Relaxed structures: C2/m BaBiO3(10-1) on Pna21 BiInO3(010)

1 cell of BaBiO3(10-1) on 1 of BiInO3(010), with [010] along [100]; the film is strained by −2.6% and −3.9% in the plane and +2.7% along its normal. The learned potential PET-MAD placed the film on the substrate, for up to three pairs of terminations. DFT then relaxed up to 6 Å on each side of the interface, with the rest of the substrate held and the rest of the film rigid, and the same atoms of each slab alone.

The interface (16 Ba, 30 Bi, 14 In and 90 O atoms), relaxed in r2SCAN+rVV10:
150
Lattice="5.9716 0 0 0 8.3225 0 0 0 57.6" pbc="T T F"
O 4.521 7.03 6.654
O 4.237 1.939 6.798
O 5.772 4.326 7.174
Bi 3.062 8.303 7.324
Bi 3.586 3.946 7.358
In 0.149 6.371 7.717
In 0.108 2.243 7.769
O 2.163 6.227 8.313
O 0.465 0.245 8.352
O 1.917 2.888 8.577
O 4.623 3.124 9.245
O 3.402 0.262 9.502
O 5.121 6.324 9.626
In 2.985 2.256 10.315
In 3.037 6.462 10.255
Bi 5.676 0.025 10.396
Bi 0.399 4.254 10.375
O 2.676 4.474 11.013
O 0.992 2.202 11.22
O 1.297 7.114 11.416
O 4.215 7.118 12.035
O 3.966 2.22 12.232
O 5.694 4.45 12.486
Bi 2.635 0.013 13.136
In 5.971 2.306 13.131
Bi 3.336 4.175 13.122
In 0.001 6.467 13.127
O 0.278 0.289 13.772
O 2.005 6.381 14.026
O 1.757 2.957 14.223
O 4.743 2.957 14.844
O 4.991 6.381 15.041
O 3.264 0.289 15.295
Bi 5.621 0.013 15.931
In 2.985 2.306 15.936
Bi 0.35 4.175 15.945
In 2.987 6.467 15.94
O 2.708 4.45 16.581
O 0.981 2.22 16.836
O 1.229 7.118 17.032
O 4.215 7.118 17.653
O 3.966 2.22 17.85
O 5.694 4.45 18.104
In 5.971 2.306 18.749
Bi 3.336 4.175 18.74
In 0.001 6.467 18.745
Bi 2.635 0.013 18.755
O 0.278 0.289 19.39
O 2.005 6.381 19.645
O 1.757 2.957 19.841
O 4.729 2.934 20.46
O 4.991 6.414 20.66
O 3.26 0.299 20.908
Bi 5.597 0.055 21.522
Bi 0.334 4.195 21.505
In 2.979 6.483 21.549
In 2.964 2.321 21.576
O 2.668 4.48 22.163
O 0.949 2.231 22.426
O 1.252 7.225 22.689
O 4.193 7.091 23.285
O 3.887 2.23 23.497
O 5.615 4.462 23.566
In 5.909 2.341 24.298
In 5.951 6.433 24.338
Bi 3.291 4.249 24.353
Bi 2.599 8.201 24.415
O 0.14 0.35 25.081
O 1.941 6.306 25.237
O 1.59 3.176 25.488
O 4.752 3.157 25.992
O 5.151 5.947 26.212
O 2.575 0.188 26.731
Bi 0.336 4.136 26.988
Bi 0.51 0.051 27.226
Ba 3.291 6.279 27.822
O 0.395 2.013 27.948
Ba 3.306 2.224 27.875
O 1.89 4.384 29.407
O 4.796 4.381 29.381
O 4.742 8.059 29.467
O 1.759 8.068 29.571
O 3.332 2.047 30.578
Ba 0.333 2.08 30.573
Bi 3.334 4.169 30.842
Ba 0.317 6.187 30.755
Bi 3.304 8.306 30.895
O 3.335 6.255 31.419
O 1.863 3.841 32.315
O 4.786 3.837 32.316
O 1.802 0.35 32.481
O 4.849 0.355 32.481
O 0.337 6.352 33.464
Bi 0.339 0.023 33.989
Ba 3.325 2.096 33.969
Bi 0.339 4.184 33.989
Ba 3.325 6.273 34.007
O 0.342 2.017 34.511
O 1.8 8.016 35.498
O 4.849 8.019 35.496
O 1.863 4.534 35.663
O 4.788 4.529 35.663
O 3.323 2.208 36.646
Bi 3.325 0.04 37.171
Ba 0.34 2.129 37.189
Bi 3.325 4.202 37.171
Ba 0.339 6.275 37.151
O 3.328 6.196 37.693
O 1.863 3.875 38.678
O 4.786 3.872 38.679
O 1.802 0.385 38.845
O 4.849 0.39 38.845
O 0.337 6.387 39.827
Ba 3.325 2.131 40.333
Bi 0.339 0.058 40.353
Bi 0.339 4.219 40.353
Ba 3.325 6.307 40.371
O 0.342 2.052 40.874
O 1.8 8.05 41.861
O 4.849 8.054 41.859
O 1.863 4.568 42.026
O 4.788 4.563 42.026
O 3.323 2.243 43.009
Bi 3.325 0.075 43.534
Bi 3.325 4.237 43.534
Ba 0.339 6.31 43.514
Ba 0.34 2.163 43.552
O 3.328 6.23 44.056
O 1.863 3.91 45.041
O 4.786 3.906 45.043
O 1.802 0.419 45.208
O 4.849 0.424 45.208
O 0.26 6.435 46.191
Bi 0.335 0.101 46.733
Ba 3.344 2.132 46.746
Bi 0.377 4.276 46.688
Ba 3.339 6.464 46.673
O 0.347 2.117 47.152
O 2.289 4.508 48.023
O 1.729 8.117 48.229
O 4.677 8.173 48.163
O 5.207 4.493 48.727
O 3.628 2.269 49.522
Ba 0.576 2.176 49.796
Bi 3.386 4.309 49.761
Bi 3.707 0.095 50.107
Ba 0.584 6.39 50.071
O 3.716 6.23 50.413
O 5.535 0.23 50.983
O 1.767 4.141 50.957

The strained slab of C2/m BaBiO3(10-1) alone (16 Ba, 16 Bi and 48 O atoms), relaxed in r2SCAN+rVV10:
80
Lattice="5.9716 0 0 0 8.3225 0 0 0 38.4" pbc="T T F"
O 4.446 4.08 6.954
Bi 0.468 4.093 7.244
O 2.558 8.289 7.234
Bi 0.698 8.247 8.025
O 0.451 6.019 8.198
Ba 3.534 2.106 8.333
Ba 3.529 6.094 8.319
O 0.471 2.233 8.35
O 1.958 4.322 9.881
O 4.837 4.269 10.018
O 4.706 8.1 9.954
O 1.675 8.158 10.022
O 3.282 2.014 11.063
Ba 0.351 2.153 11.055
Ba 0.344 6.12 11.139
Bi 3.327 4.129 11.363
Bi 3.292 8.305 11.413
O 3.253 6.26 11.867
O 1.852 3.825 12.824
O 4.774 3.821 12.825
O 1.791 0.334 12.991
O 4.838 0.339 12.99
O 0.325 6.336 13.973
Bi 0.328 0.007 14.498
Ba 3.313 2.08 14.479
Bi 0.328 4.168 14.498
Ba 3.314 6.257 14.517
O 0.331 2.001 15.02
O 1.789 8 16.007
O 4.837 8.003 16.005
O 1.852 4.518 16.172
O 4.776 4.513 16.172
O 3.311 2.192 17.155
Bi 3.314 0.024 17.68
Ba 0.328 2.113 17.698
Bi 3.314 4.186 17.68
Ba 0.328 6.259 17.66
O 3.317 6.18 18.202
O 1.852 3.859 19.187
O 4.774 3.856 19.189
O 1.791 0.369 19.354
O 4.838 0.374 19.354
O 0.325 6.371 20.336
Ba 3.313 2.115 20.842
Bi 0.328 0.042 20.862
Bi 0.328 4.203 20.862
Ba 3.314 6.292 20.88
O 0.331 2.036 21.383
O 1.789 8.034 22.37
O 4.837 8.038 22.369
O 4.776 4.547 22.536
O 1.852 4.552 22.535
O 3.311 2.227 23.518
Bi 3.314 0.059 24.043
Bi 3.314 4.221 24.043
Ba 0.328 6.294 24.023
Ba 0.328 2.148 24.061
O 3.317 6.214 24.565
O 1.852 3.894 25.55
O 4.774 3.891 25.552
O 1.791 0.404 25.717
O 4.838 0.408 25.717
O 0.249 6.419 26.7
Bi 0.323 0.085 27.242
Bi 0.366 4.26 27.197
Ba 3.328 6.448 27.182
Ba 3.333 2.116 27.255
O 0.336 2.101 27.661
O 2.278 4.492 28.532
O 1.718 8.101 28.738
O 4.665 8.157 28.672
O 5.195 4.477 29.236
O 3.616 2.254 30.031
Ba 0.564 2.16 30.305
Bi 3.375 4.293 30.27
Bi 3.696 0.079 30.616
Ba 0.572 6.374 30.58
O 3.704 6.215 30.922
O 5.523 0.214 31.493
O 1.756 4.125 31.466

The interface (16 Ba, 30 Bi, 14 In and 90 O atoms), relaxed in r2SCAN+rVV10:
150
Lattice="5.9716 0 0 0 8.3225 0 0 0 57.6" pbc="T T F"
O 4.521 7.03 6.602
O 4.237 1.939 6.746
O 5.772 4.326 7.121
Bi 3.586 3.946 7.305
Bi 3.062 8.303 7.271
In 0.108 2.243 7.717
In 0.149 6.371 7.665
O 0.465 0.245 8.3
O 2.163 6.227 8.26
O 1.917 2.888 8.524
O 4.623 3.124 9.192
O 3.402 0.262 9.449
O 5.121 6.324 9.573
In 3.037 6.462 10.203
Bi 5.676 0.025 10.343
In 2.985 2.256 10.262
Bi 0.399 4.254 10.322
O 2.676 4.474 10.96
O 0.992 2.202 11.167
O 1.297 7.114 11.364
O 4.215 7.118 11.982
O 3.966 2.22 12.179
O 5.694 4.45 12.433
Bi 2.635 0.013 13.084
In 5.971 2.306 13.078
Bi 3.336 4.175 13.069
In 0.001 6.467 13.074
O 0.278 0.289 13.719
O 2.005 6.381 13.974
O 1.757 2.957 14.17
O 4.743 2.957 14.791
O 4.991 6.381 14.988
O 3.264 0.289 15.242
Bi 5.621 0.013 15.878
In 2.985 2.306 15.883
Bi 0.35 4.175 15.893
In 2.987 6.467 15.888
O 2.708 4.45 16.529
O 0.981 2.22 16.783
O 1.229 7.118 16.98
O 4.215 7.118 17.601
O 3.966 2.22 17.797
O 5.694 4.45 18.052
Bi 2.635 0.013 18.702
In 5.971 2.306 18.697
Bi 3.336 4.175 18.688
In 0.001 6.467 18.693
O 0.278 0.289 19.338
O 2.005 6.381 19.592
O 1.757 2.957 19.789
O 4.726 2.967 20.44
O 4.98 6.382 20.586
O 3.263 0.301 20.822
Bi 5.606 0.026 21.481
In 2.972 2.279 21.54
Bi 0.289 4.196 21.495
In 2.967 6.461 21.488
O 2.689 4.429 22.243
O 0.966 2.256 22.347
O 1.252 7.204 22.539
O 4.181 7.069 23.136
O 3.887 2.105 23.522
O 5.487 4.408 23.592
In 5.95 2.279 24.206
In 5.846 6.468 24.235
Bi 3.101 4.133 24.333
Bi 2.532 8.032 24.479
O 0.39 0.298 24.805
O 1.854 5.974 24.793
O 1.394 3.079 25.59
O 5.16 6.38 26.25
O 2.385 7.508 26.753
O 4.424 1.078 27.413
Ba 1.134 1.195 27.55
Ba 1.194 5.275 27.453
Bi 4.181 3.295 27.67
Bi 4.14 7.367 27.756
O 3.782 5.4 28.375
O 2.665 2.905 29.007
O 5.589 3.156 29.199
O 5.734 7.626 29.223
O 2.856 7.861 29.489
O 1.246 5.442 30.3
Ba 4.269 1.248 30.782
Bi 1.249 3.312 30.779
Bi 1.261 7.427 30.797
Ba 4.244 5.399 30.879
O 1.119 1.112 31.247
O 2.71 7.122 32.311
O 5.759 7.125 32.31
O 2.773 3.64 32.476
O 5.698 3.635 32.477
O 4.233 1.315 33.459
Ba 1.25 1.235 34.002
Bi 4.235 3.308 33.984
Ba 1.249 5.381 33.964
Bi 4.235 7.469 33.984
O 4.238 5.302 34.506
O 2.773 2.982 35.491
O 5.696 2.978 35.493
O 2.712 7.813 35.658
O 5.759 7.818 35.658
O 1.247 5.493 36.641
Ba 4.235 1.237 37.146
Bi 1.249 3.325 37.166
Ba 4.236 5.414 37.184
Bi 1.25 7.487 37.166
O 1.253 1.158 37.688
O 2.71 7.157 38.674
O 5.759 7.16 38.673
O 2.773 3.675 38.84
O 5.698 3.67 38.84
O 4.233 1.35 39.822
Bi 4.235 3.343 40.348
Ba 1.249 5.416 40.328
Bi 4.235 7.504 40.348
Ba 1.25 1.27 40.366
O 4.238 5.337 40.869
O 2.773 3.016 41.854
O 5.696 3.013 41.856
O 2.712 7.848 42.021
O 5.759 7.853 42.021
O 1.247 5.528 43.004
Ba 4.235 1.272 43.509
Bi 1.249 3.36 43.529
Ba 4.236 5.448 43.547
Bi 1.25 7.521 43.529
O 1.253 1.193 44.051
O 2.71 7.191 45.038
O 5.759 7.195 45.036
O 2.773 3.709 45.203
O 5.698 3.704 45.203
O 4.226 1.379 46.198
Ba 1.246 5.427 46.637
Bi 4.233 3.375 46.691
Bi 4.231 7.546 46.744
Ba 1.243 1.284 46.787
O 4.238 5.374 47.183
O 5.735 3.042 48.158
O 2.724 3.057 48.153
O 2.719 7.835 48.445
O 5.697 7.849 48.496
O 1.224 5.436 49.196
Ba 4.226 5.43 49.81
Bi 1.238 3.459 49.863
Bi 1.242 7.581 49.882
O 1.257 1.397 50.097
Ba 4.22 1.663 50.056
O 2.876 3.683 50.984
O 5.569 3.671 50.981

The strained slab of C2/m BaBiO3(10-1) alone (16 Ba, 16 Bi and 48 O atoms), relaxed in r2SCAN+rVV10:
80
Lattice="5.9716 0 0 0 8.3225 0 0 0 38.4" pbc="T T F"
O 5.747 7.164 6.923
O 2.52 7.299 6.962
Ba 1.157 0.892 7.889
O 4.326 1.153 8.105
Bi 4.211 3.311 8.136
Bi 4.161 7.412 8.09
Ba 1.201 5.495 8.191
O 3.997 5.444 8.752
O 2.327 3.1 8.92
O 5.661 7.665 9.836
O 2.671 7.814 9.813
O 5.265 3.19 9.959
O 1.247 5.44 10.851
Ba 4.177 1.153 11.245
Bi 1.159 3.292 11.243
Ba 4.206 5.419 11.331
Bi 1.214 7.453 11.292
O 1.151 1.13 11.79
O 2.699 7.134 12.782
O 5.748 7.137 12.78
O 5.687 3.647 12.947
O 2.762 3.652 12.947
O 4.222 1.327 13.93
Ba 1.238 5.393 14.435
Ba 1.239 1.247 14.473
Bi 4.224 3.32 14.455
Bi 4.224 7.481 14.455
O 4.228 5.314 14.977
O 2.762 2.993 15.962
O 5.685 2.99 15.963
O 2.701 7.825 16.129
O 5.748 7.83 16.129
O 1.236 5.505 17.111
Ba 4.224 1.249 17.617
Bi 1.238 3.337 17.637
Bi 1.239 7.499 17.637
Ba 4.225 5.426 17.655
O 1.242 1.17 18.158
O 2.699 7.169 19.145
O 5.748 7.172 19.143
O 2.762 3.686 19.31
O 5.687 3.681 19.31
O 4.222 1.361 20.293
Ba 1.239 1.282 20.836
Bi 4.224 3.355 20.818
Ba 1.238 5.428 20.798
Bi 4.224 7.516 20.818
O 4.228 5.348 21.34
O 2.762 3.028 22.325
O 5.685 3.025 22.327
O 2.701 7.86 22.492
O 5.748 7.865 22.492
O 1.236 5.54 23.474
Ba 4.224 1.284 23.98
Bi 1.238 3.372 24
Ba 4.225 5.46 24.018
Bi 1.239 7.533 24
O 1.242 1.205 24.521
O 2.699 7.203 25.508
O 5.748 7.207 25.507
O 2.762 3.721 25.673
O 5.687 3.716 25.674
O 4.215 1.39 26.669
Ba 1.235 5.439 27.107
Bi 4.222 3.387 27.161
Bi 4.22 7.558 27.215
Ba 1.232 1.296 27.258
O 4.228 5.386 27.653
O 2.713 3.068 28.624
O 5.724 3.054 28.629
O 2.708 7.847 28.915
O 5.686 7.861 28.966
O 1.213 5.448 29.667
Bi 1.227 3.471 30.334
Ba 4.215 5.442 30.281
Bi 1.232 7.593 30.353
Ba 4.209 1.675 30.526
O 1.246 1.409 30.568
O 2.865 3.695 31.455
O 5.558 3.683 31.452
